Relaxed structures from a DFT study of C on Al's site in Al7BN8 (Cm)

They can include metastable forms and reference structures, such as a clean host or a free molecule. Learned potentials proposed many of the starting structures, and made any amorphous part.

A periodic cell (Al41B6CN48, charge +1), relaxed in HSE06:
96
Lattice="9.7657 0 0.0055 4.8829 -9.1373 0.0027 -0.0177 0 -10.5579" pbc="T T T"
Al 4.866 -3.046 -10.552
Al 9.867 -9.071 -10.494
N 3.272 -6.117 -10.514
Al 5.208 -6.106 -10.53
Al 9.876 -3.059 -10.526
N 8.003 -2.989 -10.547
Al 0.022 -0.024 -10.537
N 7.862 -8.91 -10.272
Al 12.288 -7.571 -9.657
N 10.434 -7.544 -9.687
Al 7.394 -4.52 -9.7
Al 7.336 -1.532 -9.653
N 5.839 -7.721 -9.561
Al 2.513 -4.635 -9.644
N 10.388 -4.608 -9.642
N 5.508 -4.528 -9.62
Al 2.444 -1.499 -9.556
N 5.417 -1.512 -9.628
N 10.354 -1.513 -9.593
C 7.266 -7.93 -9.398
N 7.903 -7.452 -8.325
Al 9.837 -7.588 -7.966
Al 4.954 -4.597 -7.858
Al 9.829 -4.574 -7.873
Al 5.022 -7.661 -7.809
N 12.866 -7.539 -7.82
N 3.036 -4.743 -7.779
N 7.909 -4.389 -7.826
N 7.861 -1.651 -7.797
Al 9.76 -1.603 -7.841
Al 4.939 -1.523 -7.829
N 2.984 -1.452 -7.692
Al 7.358 -6.036 -7.1
N 10.355 -9.096 -7.026
Al 12.223 -9.133 -6.989
N 5.538 -6.119 -6.996
N 10.593 -6.115 -7.038
B 12.231 -6.095 -6.99
N 5.678 -3.054 -7.005
N 10.406 -3.081 -6.973
B 7.322 -3.041 -7.012
Al 2.472 -3.155 -6.919
N 0.833 -0.115 -6.947
B 2.295 -0.462 -6.739
N 8.007 -6.156 -5.366
N 12.732 -6.116 -5.403
N 7.842 -3.054 -5.428
N 2.935 -0.096 -5.406
Al 4.867 -6.111 -5.278
Al 9.893 -6.12 -5.282
Al 9.74 -3.074 -5.255
Al 4.863 -0.021 -5.288
N 7.976 -0.02 -5.262
N 3.113 -3.07 -5.2
Al 4.997 -3.066 -5.24
Al 0.072 -0.036 -5.198
N 10.353 -7.665 -4.367
Al 12.237 -7.665 -4.356
N 5.481 -7.615 -4.36
Al 7.359 -7.603 -4.385
N 5.487 -4.619 -4.367
Al 7.373 -4.63 -4.432
N 10.372 -4.577 -4.364
Al 7.351 -1.51 -4.36
Al 2.484 -4.572 -4.328
Al 2.475 -1.612 -4.251
N 10.359 -1.578 -4.311
N 5.466 -1.507 -4.346
Al 4.953 -7.612 -2.573
Al 9.85 -7.59 -2.578
N 7.929 -4.65 -2.619
Al 9.845 -4.582 -2.58
Al 4.963 -4.55 -2.576
N 12.799 -7.749 -2.512
N 7.941 -7.488 -2.55
N 3.043 -4.417 -2.484
Al 4.961 -1.519 -2.546
Al 9.823 -1.506 -2.535
N 7.904 -1.362 -2.511
N 3.036 -1.598 -2.403
N 5.726 -6.083 -1.768
N 5.544 -9.117 -1.687
N 10.571 -9.124 -1.697
B 12.238 -9.124 -1.713
N 10.465 -6.085 -1.72
Al 12.306 -6.091 -1.661
B 7.367 -5.998 -1.736
B 2.448 -3.024 -1.673
N 5.549 -3.041 -1.706
Al 7.391 -3.042 -1.72
N 10.598 -3.038 -1.714
Al 7.367 -9.028 -1.623
N 7.865 -5.918 -0.3
N 12.791 -9.119 -0.103
N 2.979 -3.009 -0.075
Al 9.696 -6.079 -0.037

A periodic cell (Al41B6CN48, net moment 1 μB), relaxed in HSE06:
96
Lattice="9.7657 0 0.0055 4.8829 -9.1373 0.0027 -0.0177 0 -10.5579" pbc="T T T"
Al 9.835 -9.073 -10.499
N 3.268 -6.12 -10.519
Al 5.231 -6.12 -10.528
Al 9.884 -3.056 -10.538
Al 0.016 -0.014 -10.534
N 7.868 -8.971 -10.304
Al 12.255 -7.559 -9.655
N 10.379 -7.544 -9.657
Al 2.526 -4.627 -9.657
N 10.4 -4.603 -9.651
Al 7.397 -4.51 -9.705
Al 7.348 -1.522 -9.662
N 5.8 -7.731 -9.56
N 5.509 -4.521 -9.632
Al 2.457 -1.508 -9.593
N 5.446 -1.509 -9.649
N 10.36 -1.518 -9.617
C 7.213 -8.078 -9.337
N 7.797 -7.877 -7.992
Al 9.803 -7.631 -7.917
Al 4.958 -4.585 -7.867
Al 9.841 -4.572 -7.88
Al 9.798 -1.568 -7.85
Al 4.94 -1.518 -7.857
Al 4.982 -7.644 -7.836
N 12.829 -7.503 -7.818
N 3.036 -4.717 -7.79
N 7.921 -4.446 -7.841
N 7.884 -1.656 -7.809
N 3.018 -1.439 -7.768
Al 7.366 -6.107 -7.081
N 10.396 -9.121 -7.014
Al 12.248 -9.134 -6.991
N 5.538 -6.108 -7.013
N 10.583 -6.115 -7.038
B 12.228 -6.095 -7.009
Al 2.486 -3.08 -6.957
N 10.414 -3.067 -6.99
N 5.697 -3.046 -7.02
B 7.328 -3.034 -7.017
N 0.804 -0.055 -6.999
B 2.412 -0.106 -6.997
N 12.742 -6.095 -5.413
N 7.856 -3.036 -5.441
N 2.969 -0.007 -5.434
Al 9.755 -9.133 -5.285
Al 4.878 -6.096 -5.291
N 8.016 -6.122 -5.346
Al 9.901 -6.098 -5.28
Al 9.759 -3.05 -5.273
Al 5.006 -3.041 -5.257
N 8.004 0 -5.267
N 3.127 -3.035 -5.229
Al 0.116 -0.014 -5.247
N 5.495 -7.594 -4.368
Al 7.382 -7.583 -4.385
N 10.379 -7.64 -4.366
Al 12.259 -7.645 -4.366
N 5.495 -4.597 -4.381
Al 7.382 -4.603 -4.438
N 10.387 -4.552 -4.372
Al 2.499 -4.539 -4.355
N 5.485 -1.489 -4.354
Al 7.372 -1.488 -4.369
N 10.377 -1.552 -4.336
Al 2.498 -1.538 -4.329
Al 4.963 -7.603 -2.584
Al 9.86 -7.577 -2.58
N 7.941 -4.629 -2.63
Al 9.855 -4.568 -2.589
Al 4.972 -4.541 -2.588
Al 4.962 -1.505 -2.561
Al 9.846 -1.488 -2.556
N 12.808 -7.736 -2.518
N 7.949 -7.464 -2.544
N 3.053 -4.412 -2.509
N 7.921 -1.352 -2.519
N 3.041 -1.58 -2.442
N 5.733 -6.071 -1.777
N 5.547 -9.103 -1.692
N 10.578 -9.112 -1.703
B 12.239 -9.112 -1.712
N 10.474 -6.072 -1.719
Al 12.318 -6.079 -1.672
B 7.378 -5.998 -1.736
B 2.461 -3.014 -1.695
N 5.559 -3.029 -1.724
Al 7.403 -3.029 -1.729
N 10.607 -3.026 -1.731
Al 7.377 -9.02 -1.618
N 7.879 -5.878 -0.305
N 12.781 -9.103 -0.109
N 2.992 -3.023 -0.114
Al 9.694 -6.071 -0.036
Al 4.894 -3.039 -0.01
N 8.028 -2.98 0.003

A periodic cell (Al41B6CN48, charge -1), relaxed in HSE06:
96
Lattice="9.7657 0 0.0055 4.8829 -9.1373 0.0027 -0.0177 0 -10.5579" pbc="T T T"
Al 9.812 -9.06 -10.504
N 7.868 -8.914 -10.485
C 7.068 -7.619 -10.504
Al 4.947 -6.078 -10.535
Al 9.723 -6.123 -10.523
N 12.858 -6.078 -10.505
N 7.992 -3.075 -10.523
Al 4.859 -3.023 -10.543
Al 9.885 -3.043 -10.53
N 5.732 -7.632 -9.789
Al 7.354 -1.545 -9.654
N 10.372 -7.578 -9.589
Al 12.235 -7.578 -9.609
Al 2.473 -4.566 -9.624
Al 7.352 -4.591 -9.619
N 10.352 -4.598 -9.635
N 5.473 -4.546 -9.64
N 5.447 -1.498 -9.65
N 10.353 -1.475 -9.625
Al 2.461 -1.366 -9.57
Al 5.167 -7.623 -7.918
Al 9.771 -7.65 -7.817
N 12.922 -7.503 -7.839
N 3.044 -4.697 -7.786
Al 4.963 -4.581 -7.847
Al 9.844 -4.573 -7.845
N 7.929 -4.459 -7.8
N 7.916 -1.647 -7.827
Al 4.964 -1.498 -7.845
Al 9.832 -1.538 -7.841
N 3.061 -1.394 -7.767
N 7.954 -7.797 -7.525
Al 12.31 -9.12 -6.991
N 5.581 -6.087 -7.007
Al 7.427 -6.127 -6.95
N 10.625 -6.109 -7.015
B 12.258 -6.079 -6.997
N 10.435 -3.052 -6.994
Al 2.511 -3.036 -6.966
N 5.71 -3.042 -7.028
B 7.352 -3.025 -7.013
N 0.848 -0.019 -7.001
N 5.586 -0.005 -6.974
B 7.388 -9.082 -6.928
N 7.861 -3.003 -5.505
N 12.781 -6.106 -5.416
Al 4.909 -6.104 -5.294
Al 9.91 -6.089 -5.253
Al 9.761 -3.073 -5.271
Al 5.032 -3.04 -5.255
Al 0.142 -0.007 -5.257
N 2.979 -0.034 -5.288
Al 4.876 -0.002 -5.264
N 12.912 -9.132 -5.247
N 8.03 -6.052 -5.196
N 3.158 -3.041 -5.242
Al 12.252 -7.643 -4.373
Al 2.559 -4.55 -4.364
N 5.509 -4.598 -4.361
N 10.474 -4.557 -4.39
Al 7.404 -4.507 -4.408
Al 7.394 -1.494 -4.36
N 5.494 -7.594 -4.348
Al 7.382 -7.567 -4.335
N 10.372 -7.637 -4.339
Al 2.487 -1.58 -4.322
N 10.36 -1.571 -4.345
N 5.513 -1.5 -4.339
N 8.12 -4.132 -2.807
Al 4.886 -7.668 -2.594
Al 9.816 -7.58 -2.563
Al 5.034 -4.588 -2.562
Al 9.872 -4.495 -2.623
Al 9.781 -1.56 -2.58
Al 4.974 -1.529 -2.56
N 12.754 -7.703 -2.511
N 7.904 -7.579 -2.494
N 3.085 -4.449 -2.492
N 3.057 -1.682 -2.473
N 7.87 -1.258 -2.479
N 0.621 -0.046 -1.756
N 10.553 -9.104 -1.698
B 12.202 -9.094 -1.722
N 5.673 -6.189 -1.704
Al 12.232 -6.061 -1.686
N 10.372 -6.048 -1.701
B 2.479 -3.009 -1.684
N 5.552 -3.046 -1.692
N 10.653 -3.023 -1.705
Al 7.394 -2.938 -1.714
Al 2.454 -0.058 -1.712
B 7.088 -6.807 -1.354
N 12.755 -9.107 -0.103
N 2.983 -2.971 -0.071
N 7.821 -6.285 -0.005
Al 9.76 -0.008 -0.031

A periodic cell (Al41B6CN48, charge +1), relaxed in DD-RSH-CAM:
96
Lattice="9.7657 0 0.0055 4.8829 -9.1373 0.0027 -0.0177 0 -10.5579" pbc="T T T"
Al 4.866 -3.043 -10.552
Al 9.872 -9.07 -10.492
N 3.267 -6.117 -10.514
Al 5.206 -6.101 -10.532
Al 9.874 -3.06 -10.526
N 8.001 -2.985 -10.547
Al 0.026 -0.027 -10.537
N 7.857 -8.908 -10.264
Al 12.29 -7.572 -9.657
N 10.437 -7.545 -9.689
Al 7.394 -4.516 -9.706
Al 7.339 -1.53 -9.652
N 5.846 -7.723 -9.556
Al 2.511 -4.635 -9.643
N 10.386 -4.607 -9.642
N 5.508 -4.528 -9.622
Al 2.438 -1.5 -9.55
N 5.419 -1.51 -9.626
N 10.353 -1.516 -9.591
C 7.266 -7.936 -9.389
N 7.903 -7.451 -8.33
Al 9.84 -7.589 -7.972
Al 4.955 -4.598 -7.859
Al 9.828 -4.575 -7.873
Al 5.027 -7.664 -7.805
N 12.869 -7.544 -7.822
N 3.036 -4.742 -7.78
N 7.907 -4.391 -7.829
N 7.864 -1.651 -7.797
Al 9.761 -1.608 -7.838
Al 4.938 -1.524 -7.828
N 2.98 -1.458 -7.687
Al 7.357 -6.033 -7.104
N 10.357 -9.098 -7.029
Al 12.226 -9.135 -6.988
N 5.54 -6.12 -6.998
N 10.592 -6.116 -7.038
B 12.231 -6.094 -6.988
N 5.676 -3.055 -7.005
N 10.406 -3.086 -6.972
B 7.321 -3.042 -7.012
Al 2.471 -3.16 -6.917
N 0.831 -0.124 -6.94
B 2.292 -0.468 -6.734
N 8.004 -6.155 -5.368
N 12.734 -6.116 -5.401
N 7.843 -3.054 -5.427
N 2.935 -0.102 -5.405
Al 4.869 -6.111 -5.278
Al 9.89 -6.121 -5.283
Al 9.74 -3.076 -5.256
Al 4.864 -0.023 -5.29
N 7.975 -0.02 -5.261
N 3.109 -3.073 -5.199
Al 4.994 -3.066 -5.24
Al 0.071 -0.039 -5.194
N 10.353 -7.666 -4.369
Al 12.236 -7.666 -4.358
N 5.48 -7.617 -4.359
Al 7.357 -7.603 -4.388
N 5.486 -4.618 -4.368
Al 7.371 -4.627 -4.433
N 10.372 -4.579 -4.365
Al 7.349 -1.51 -4.361
Al 2.482 -4.572 -4.328
Al 2.473 -1.615 -4.251
N 10.358 -1.58 -4.309
N 5.465 -1.509 -4.347
Al 4.955 -7.611 -2.572
Al 9.849 -7.591 -2.581
N 7.941 -7.489 -2.553
N 7.929 -4.642 -2.625
Al 9.844 -4.582 -2.582
Al 4.963 -4.548 -2.576
N 12.801 -7.746 -2.514
N 3.043 -4.419 -2.485
Al 4.96 -1.519 -2.547
Al 9.824 -1.506 -2.535
N 7.906 -1.362 -2.514
N 3.036 -1.596 -2.405
N 5.727 -6.079 -1.766
N 5.545 -9.116 -1.686
N 10.57 -9.124 -1.697
B 12.239 -9.122 -1.713
N 10.465 -6.085 -1.724
Al 12.305 -6.091 -1.662
B 7.369 -5.987 -1.735
B 2.446 -3.022 -1.67
N 5.549 -3.039 -1.706
Al 7.391 -3.038 -1.72
N 10.597 -3.038 -1.712
Al 7.365 -9.023 -1.624
N 7.874 -5.899 -0.309
N 12.796 -9.118 -0.101
N 2.982 -3.008 -0.071
Al 9.699 -6.076 -0.041

A periodic cell (Al41B6CN48, net moment 1 μB), relaxed in DD-RSH-CAM:
96
Lattice="9.7657 0 0.0055 4.8829 -9.1373 0.0027 -0.0177 0 -10.5579" pbc="T T T"
Al 9.835 -9.073 -10.496
N 3.262 -6.12 -10.519
Al 5.229 -6.119 -10.529
Al 9.882 -3.056 -10.538
Al 0.019 -0.017 -10.534
N 7.863 -8.976 -10.3
Al 12.256 -7.561 -9.656
N 10.38 -7.545 -9.658
Al 2.523 -4.627 -9.657
N 10.399 -4.601 -9.651
Al 7.397 -4.507 -9.708
Al 7.349 -1.522 -9.662
N 5.799 -7.735 -9.557
N 5.511 -4.523 -9.633
Al 2.454 -1.51 -9.591
N 5.447 -1.509 -9.648
N 10.359 -1.52 -9.616
C 7.215 -8.073 -9.338
N 7.795 -7.88 -7.99
Al 9.806 -7.633 -7.919
Al 4.96 -4.586 -7.868
Al 9.841 -4.572 -7.88
Al 4.94 -1.518 -7.857
Al 4.985 -7.645 -7.834
N 12.831 -7.506 -7.82
N 3.037 -4.715 -7.792
N 7.921 -4.448 -7.844
N 7.885 -1.653 -7.81
Al 9.799 -1.57 -7.85
N 3.017 -1.442 -7.768
Al 7.364 -6.105 -7.079
N 10.397 -9.122 -7.015
Al 12.248 -9.134 -6.99
N 5.539 -6.108 -7.013
N 10.581 -6.115 -7.037
B 12.228 -6.094 -7.008
Al 2.486 -3.081 -6.956
N 10.414 -3.069 -6.99
N 5.695 -3.046 -7.019
B 7.327 -3.032 -7.016
N 0.802 -0.057 -6.996
B 2.41 -0.109 -6.995
N 12.745 -6.095 -5.411
N 7.858 -3.036 -5.439
N 2.971 -0.008 -5.431
Al 9.755 -9.133 -5.286
Al 4.879 -6.095 -5.29
N 8.014 -6.121 -5.345
Al 9.9 -6.098 -5.28
Al 9.76 -3.051 -5.274
Al 5.004 -3.041 -5.256
N 8.002 0.001 -5.266
N 3.124 -3.037 -5.229
Al 0.114 -0.014 -5.246
N 5.495 -7.595 -4.368
Al 7.381 -7.583 -4.386
N 10.379 -7.64 -4.367
Al 12.258 -7.645 -4.367
N 5.495 -4.595 -4.381
Al 7.38 -4.601 -4.438
N 10.387 -4.553 -4.374
Al 2.498 -4.539 -4.356
N 5.485 -1.49 -4.354
Al 7.37 -1.487 -4.37
N 10.377 -1.551 -4.336
Al 2.496 -1.54 -4.33
Al 4.965 -7.602 -2.584
Al 9.86 -7.578 -2.581
N 7.941 -4.622 -2.634
Al 9.855 -4.568 -2.591
Al 4.973 -4.54 -2.588
Al 4.962 -1.506 -2.561
Al 9.848 -1.488 -2.557
N 12.81 -7.733 -2.52
N 7.949 -7.466 -2.544
N 3.054 -4.415 -2.51
N 7.922 -1.353 -2.521
N 3.042 -1.579 -2.444
N 5.734 -6.07 -1.774
N 5.548 -9.103 -1.692
N 10.576 -9.112 -1.702
B 12.239 -9.111 -1.711
N 10.474 -6.073 -1.724
Al 12.316 -6.079 -1.673
B 7.379 -5.992 -1.735
B 2.46 -3.014 -1.693
N 5.559 -3.028 -1.724
Al 7.402 -3.026 -1.728
N 10.606 -3.027 -1.73
Al 7.375 -9.018 -1.617
N 7.888 -5.865 -0.311
N 12.784 -9.104 -0.107
N 2.995 -3.024 -0.11
Al 9.699 -6.069 -0.039
Al 4.895 -3.039 -0.01
N 8.027 -2.978 0.003

A periodic cell (Al41B6CN48, charge -1), relaxed in DD-RSH-CAM:
96
Lattice="9.7657 0 0.0055 4.8829 -9.1373 0.0027 -0.0177 0 -10.5579" pbc="T T T"
Al 9.813 -9.061 -10.504
N 7.864 -8.916 -10.491
C 7.065 -7.622 -10.508
Al 4.948 -6.08 -10.536
Al 9.722 -6.126 -10.523
N 12.858 -6.08 -10.506
N 7.991 -3.076 -10.525
Al 4.861 -3.024 -10.545
Al 9.885 -3.045 -10.529
N 5.731 -7.635 -9.794
Al 7.354 -1.546 -9.654
N 10.372 -7.581 -9.589
Al 12.234 -7.579 -9.611
Al 2.473 -4.57 -9.626
Al 7.35 -4.592 -9.619
N 10.352 -4.599 -9.635
N 5.472 -4.549 -9.64
N 5.447 -1.499 -9.65
N 10.353 -1.477 -9.625
Al 2.459 -1.366 -9.57
Al 5.168 -7.623 -7.916
Al 9.775 -7.651 -7.813
N 12.918 -7.506 -7.841
N 3.045 -4.694 -7.787
Al 4.965 -4.583 -7.847
Al 9.844 -4.571 -7.846
N 7.93 -4.462 -7.8
N 7.918 -1.645 -7.828
Al 4.965 -1.498 -7.845
Al 9.834 -1.537 -7.841
N 3.062 -1.394 -7.769
N 7.962 -7.794 -7.509
Al 12.308 -9.121 -6.99
N 5.582 -6.088 -7.007
N 10.623 -6.107 -7.012
B 12.257 -6.076 -6.994
N 10.437 -3.05 -6.996
Al 2.512 -3.034 -6.966
N 5.708 -3.042 -7.027
B 7.352 -3.023 -7.01
N 0.849 -0.017 -6.999
N 5.586 -0.008 -6.973
B 7.391 -9.078 -6.921
Al 7.427 -6.126 -6.943
N 7.864 -3.001 -5.504
N 12.783 -6.103 -5.414
Al 4.911 -6.102 -5.293
Al 9.908 -6.088 -5.25
Al 9.763 -3.069 -5.273
Al 5.03 -3.04 -5.253
Al 0.141 -0.005 -5.257
N 2.982 -0.034 -5.282
Al 4.877 -0.001 -5.263
N 12.91 -9.13 -5.248
N 8.028 -6.049 -5.19
N 3.156 -3.041 -5.243
Al 12.25 -7.642 -4.373
N 5.512 -4.595 -4.36
N 10.473 -4.555 -4.391
Al 2.555 -4.548 -4.366
Al 7.408 -4.5 -4.406
Al 7.391 -1.49 -4.363
N 5.493 -7.594 -4.348
Al 7.38 -7.567 -4.334
N 10.372 -7.635 -4.339
Al 2.488 -1.579 -4.323
N 10.361 -1.568 -4.346
N 5.512 -1.501 -4.339
N 8.128 -4.118 -2.814
Al 4.885 -7.67 -2.594
Al 9.815 -7.581 -2.562
Al 5.032 -4.589 -2.563
Al 9.873 -4.491 -2.625
Al 9.783 -1.558 -2.583
Al 4.974 -1.532 -2.56
N 12.755 -7.703 -2.514
N 7.901 -7.586 -2.494
N 3.083 -4.454 -2.496
N 3.056 -1.681 -2.475
N 7.871 -1.259 -2.482
N 0.621 -0.048 -1.757
N 10.551 -9.105 -1.698
B 12.202 -9.096 -1.723
N 5.668 -6.194 -1.702
Al 12.232 -6.063 -1.686
N 10.371 -6.048 -1.702
B 2.477 -3.007 -1.683
N 5.554 -3.048 -1.693
N 10.652 -3.021 -1.704
Al 7.397 -2.937 -1.718
Al 2.452 -0.059 -1.714
B 7.084 -6.813 -1.354
N 12.757 -9.109 -0.102
N 2.987 -2.973 -0.071
N 7.82 -6.288 -0.008
Al 9.762 -0.01 -0.034
